Relaxed structures: R-3m Bi4Se3(0001) on Fm-3m SrO(100)

5 cells of Bi4Se3(0001) on 6 of SrO(100), with [10-10] along [011]; the film is strained by +2.2% and −1.7% in the plane and −0.2% along its normal. The learned potential PET-MAD placed the film on the substrate, for up to three pairs of terminations. DFT then relaxed up to 6 Å on each side of the interface, with the rest of the substrate held and the rest of the film rigid, and the same atoms of each slab alone.

The interface (20 Bi, 42 O, 15 Se and 42 Sr atoms), relaxed in r2SCAN+rVV10:
119
Lattice="-7.2816 0 0 -3.6408 -10.9224 0 0 0 43.2" pbc="T T F"
O -9.103 -9.106 6.845
O -5.462 -9.106 6.845
Sr -7.282 -7.282 6.774
Sr -3.641 -7.282 6.774
O -5.462 -5.466 6.845
O -1.822 -5.466 6.845
Sr -7.282 -3.641 6.774
Sr -3.641 -3.641 6.774
O -5.462 -1.825 6.845
O -1.821 -1.825 6.845
Sr -3.641 0 6.774
Sr 0 0 6.774
O -7.283 -10.921 9.326
O -3.642 -10.921 9.326
Sr -9.102 -9.1 9.324
Sr -5.461 -9.1 9.324
O -7.283 -7.28 9.326
O -3.642 -7.28 9.326
Sr -5.461 -5.46 9.324
Sr -1.82 -5.46 9.324
O -7.283 -3.639 9.326
O -3.642 -3.639 9.326
Sr -5.461 -1.819 9.324
Sr -1.82 -1.819 9.324
O -9.102 -9.102 11.906
O -5.461 -9.102 11.906
Sr -7.282 -7.282 11.906
Sr -3.641 -7.282 11.906
O -5.461 -5.461 11.906
O -1.82 -5.461 11.906
Sr -7.282 -3.641 11.906
Sr -3.641 -3.641 11.906
O -5.461 -1.82 11.906
O -1.82 -1.82 11.906
Sr -3.641 0 11.906
Sr 0 0 11.906
Sr -9.102 -9.102 14.48
Sr -5.461 -9.102 14.48
O -7.282 -7.282 14.48
O -3.641 -7.282 14.48
Sr -5.461 -5.461 14.48
Sr -1.82 -5.461 14.48
O -7.282 -3.641 14.48
O -3.641 -3.641 14.48
Sr -5.461 -1.82 14.48
Sr -1.82 -1.82 14.48
O -3.641 0 14.48
O 0 0 14.48
O -9.102 -9.102 17.055
O -5.461 -9.102 17.055
Sr -7.282 -7.282 17.055
Sr -3.641 -7.282 17.055
O -5.461 -5.461 17.055
O -1.82 -5.461 17.055
Sr -7.282 -3.641 17.055
Sr -3.641 -3.641 17.055
O -5.461 -1.82 17.055
O -1.82 -1.82 17.055
Sr -3.641 0 17.055
Sr 0 0 17.055
Sr -9.092 -9.102 19.629
Sr -5.46 -9.102 19.629
O -3.635 -7.282 19.637
Sr -9.091 -5.462 19.629
Sr -5.46 -5.462 19.629
O -3.635 -3.642 19.641
Sr -5.456 -1.821 19.629
Sr -1.814 -1.821 19.629
O -7.275 0 19.643
O -7.275 -7.282 19.658
O -7.275 -3.641 19.654
O -3.635 -0.001 19.652
O -9.09 -9.102 22.098
O -5.449 -9.101 22.097
O -9.09 -5.462 22.097
O -5.448 -5.462 22.097
O -5.449 -1.821 22.097
O -1.808 -1.821 22.098
Sr -10.911 -10.915 22.193
Sr -7.271 -7.283 22.23
Sr -3.63 -7.281 22.178
Sr -7.271 -3.636 22.219
Sr -3.63 -3.647 22.188
Sr -3.63 -0.007 22.214
Se -7.253 -9.53 25.37
Se -3.621 -7.355 25.449
Se -7.252 -5.176 25.363
Se -3.618 -2.971 25.424
Se -7.257 -0.813 25.415
Bi -4.838 -9.549 26.871
Bi -8.463 -7.338 26.891
Bi -4.84 -5.143 26.868
Bi -1.186 -3.003 26.884
Bi -4.827 -0.756 26.882
Se -9.599 -9.525 28.729
Se -5.969 -7.351 28.74
Se -2.317 -5.169 28.728
Se -5.965 -2.973 28.737
Se -2.322 -0.804 28.736
Bi -7.149 -9.53 30.581
Bi -3.508 -7.345 30.581
Bi -7.149 -5.161 30.581
Bi -3.508 -2.976 30.581
Bi -7.149 -0.792 30.581
Se -4.679 -9.528 32.075
Se -8.32 -7.344 32.075
Se -4.679 -5.159 32.075
Se -1.038 -2.975 32.075
Se -4.679 -0.79 32.075
Bi -9.464 -9.532 34.656
Bi -5.823 -7.347 34.656
Bi -2.182 -5.163 34.656
Bi -5.823 -2.978 34.656
Bi -2.182 -0.794 34.656
Bi -7 -9.531 36.397
Bi -3.36 -7.346 36.397
Bi -7 -5.162 36.397
Bi -3.36 -2.977 36.397
Bi -7 -0.793 36.397

The strained slab of R-3m Bi4Se3(0001) alone (20 Bi and 15 Se atoms), relaxed in r2SCAN+rVV10:
35
Lattice="-7.2816 0 0 -3.6408 -10.9224 0 0 0 24" pbc="T T F"
Se -7.224 -9.534 6.493
Se -3.583 -7.349 6.493
Se -7.224 -5.165 6.493
Se -3.583 -2.98 6.493
Se -7.224 -0.795 6.494
Bi -4.783 -9.528 7.957
Bi -8.423 -7.345 7.957
Bi -4.783 -5.16 7.957
Bi -1.142 -2.975 7.957
Bi -4.782 -0.791 7.957
Se -9.582 -9.532 9.841
Se -5.941 -7.347 9.841
Se -2.3 -5.163 9.84
Se -5.941 -2.978 9.841
Se -2.3 -0.794 9.841
Bi -7.132 -9.53 11.674
Bi -3.491 -7.346 11.674
Bi -7.132 -5.161 11.674
Bi -3.491 -2.977 11.674
Bi -7.132 -0.792 11.674
Se -4.662 -9.528 13.168
Se -8.303 -7.344 13.168
Se -4.662 -5.16 13.168
Se -1.021 -2.975 13.168
Se -4.662 -0.791 13.168
Bi -9.447 -9.532 15.749
Bi -5.806 -7.348 15.749
Bi -2.165 -5.163 15.749
Bi -5.806 -2.979 15.749
Bi -2.165 -0.794 15.749
Bi -6.983 -9.531 17.49
Bi -3.342 -7.346 17.49
Bi -6.983 -5.162 17.49
Bi -3.342 -2.978 17.49
Bi -6.983 -0.793 17.49

The interface (20 Bi, 42 O, 15 Se and 42 Sr atoms), relaxed in r2SCAN+rVV10:
119
Lattice="-7.2816 0 0 -3.6408 -10.9224 0 0 0 43.2" pbc="T T F"
Sr -7.282 -7.282 6.682
Sr -3.641 -7.282 6.682
Sr -7.282 -3.641 6.682
Sr -3.641 -3.641 6.682
Sr -3.641 0 6.682
Sr 0 0 6.682
O -9.103 -9.106 6.753
O -5.462 -9.106 6.753
O -5.462 -5.466 6.753
O -1.822 -5.466 6.753
O -5.462 -1.825 6.753
O -1.821 -1.825 6.753
O -7.283 -10.921 9.233
O -3.642 -10.921 9.233
Sr -9.102 -9.1 9.232
Sr -5.461 -9.1 9.232
O -7.283 -7.28 9.233
O -3.642 -7.28 9.233
Sr -5.461 -5.46 9.232
Sr -1.82 -5.46 9.232
O -7.283 -3.639 9.233
O -3.642 -3.639 9.233
Sr -5.461 -1.819 9.232
Sr -1.82 -1.819 9.232
O -9.102 -9.102 11.813
O -5.461 -9.102 11.813
Sr -7.282 -7.282 11.813
Sr -3.641 -7.282 11.813
O -5.461 -5.461 11.813
O -1.82 -5.461 11.813
Sr -7.282 -3.641 11.813
Sr -3.641 -3.641 11.813
O -5.461 -1.82 11.813
O -1.82 -1.82 11.813
Sr -3.641 0 11.813
Sr 0 0 11.813
Sr -9.102 -9.102 14.388
Sr -5.461 -9.102 14.388
O -7.282 -7.282 14.388
O -3.641 -7.282 14.388
Sr -5.461 -5.461 14.388
Sr -1.82 -5.461 14.388
O -7.282 -3.641 14.388
O -3.641 -3.641 14.388
Sr -5.461 -1.82 14.388
Sr -1.82 -1.82 14.388
O -3.641 0 14.388
O 0 0 14.388
O -9.102 -9.102 16.962
O -5.461 -9.102 16.962
Sr -7.282 -7.282 16.962
Sr -3.641 -7.282 16.962
O -5.461 -5.461 16.962
O -1.82 -5.461 16.962
Sr -7.282 -3.641 16.962
Sr -3.641 -3.641 16.962
O -5.461 -1.82 16.962
O -1.82 -1.82 16.962
Sr -3.641 0 16.962
Sr 0 0 16.962
Sr -9.113 -9.102 19.544
Sr -5.466 -9.101 19.539
Sr -5.469 -5.461 19.541
Sr -1.828 -5.462 19.541
Sr -5.473 -1.821 19.544
Sr -1.825 -1.821 19.539
O -7.291 -7.284 19.564
O -3.646 -7.281 19.564
O -7.288 -3.641 19.564
O -3.649 -3.639 19.564
O -3.651 0 19.559
O -0.004 0 19.569
O -9.111 -9.108 22.041
O -5.468 -9.097 22.01
O -5.469 -5.451 22.019
O -1.828 -5.471 22.02
O -5.47 -1.816 22.04
O -1.827 -1.825 22.01
Sr -7.294 -7.29 22.106
Sr -3.665 -7.269 22.111
Sr -7.305 -3.653 22.111
Sr -3.653 -3.633 22.105
Sr -3.649 0 22.091
Sr -0.029 0 22.125
Bi -9.544 -8.729 25.313
Bi -5.904 -2.166 25.313
Bi -5.936 -10.913 25.446
Bi -5.92 -6.522 25.411
Bi -2.279 -4.381 25.409
Bi -10.712 -10.906 27.066
Bi -7.136 -8.707 27.113
Bi -3.455 -6.576 27.106
Bi -7.095 -4.32 27.103
Bi -3.496 -2.195 27.112
Se -4.639 -8.743 29.648
Se -0.998 -2.179 29.647
Se -8.279 -6.548 29.654
Se -4.638 -4.375 29.654
Se -4.639 -0.001 29.658
Bi -5.82 -10.917 31.162
Bi -9.461 -8.732 31.162
Bi -5.82 -6.548 31.162
Bi -2.179 -4.364 31.162
Bi -5.82 -2.179 31.162
Se -10.632 -10.913 32.976
Se -6.991 -8.729 32.976
Se -3.35 -6.544 32.976
Se -6.991 -4.36 32.976
Se -3.35 -2.175 32.976
Bi -8.161 -10.909 34.865
Bi -4.52 -8.725 34.865
Bi -8.161 -6.54 34.865
Bi -4.52 -4.356 34.865
Bi -0.879 -2.171 34.865
Se -5.714 -10.909 36.321
Se -9.354 -8.724 36.321
Se -5.714 -6.54 36.321
Se -2.073 -4.355 36.321
Se -5.714 -2.171 36.321

The strained slab of R-3m Bi4Se3(0001) alone (20 Bi and 15 Se atoms), relaxed in r2SCAN+rVV10:
35
Lattice="-7.2816 0 0 -3.6408 -10.9224 0 0 0 24" pbc="T T F"
Bi -6.015 -10.914 6.562
Bi -9.656 -8.729 6.562
Bi -6.015 -6.545 6.562
Bi -2.375 -4.36 6.562
Bi -6.015 -2.176 6.562
Bi -10.838 -10.913 8.268
Bi -7.197 -8.729 8.268
Bi -3.556 -6.544 8.268
Bi -7.197 -4.36 8.268
Bi -3.556 -2.175 8.268
Se -8.329 -10.921 10.818
Se -4.688 -8.737 10.818
Se -8.329 -6.552 10.818
Se -4.688 -4.368 10.818
Se -1.047 -2.183 10.818
Bi -5.872 -10.918 12.328
Bi -9.512 -8.734 12.328
Bi -5.872 -6.55 12.328
Bi -2.231 -4.365 12.328
Bi -5.872 -2.181 12.328
Se -10.683 -10.915 14.143
Se -7.043 -8.73 14.143
Se -3.402 -6.546 14.143
Se -7.043 -4.361 14.143
Se -3.402 -2.177 14.143
Bi -8.212 -10.911 16.032
Bi -4.571 -8.726 16.032
Bi -8.212 -6.542 16.032
Bi -4.571 -4.357 16.032
Bi -0.931 -2.173 16.032
Se -5.765 -10.91 17.488
Se -9.406 -8.726 17.488
Se -5.765 -6.541 17.488
Se -2.124 -4.357 17.488
Se -5.765 -2.172 17.488
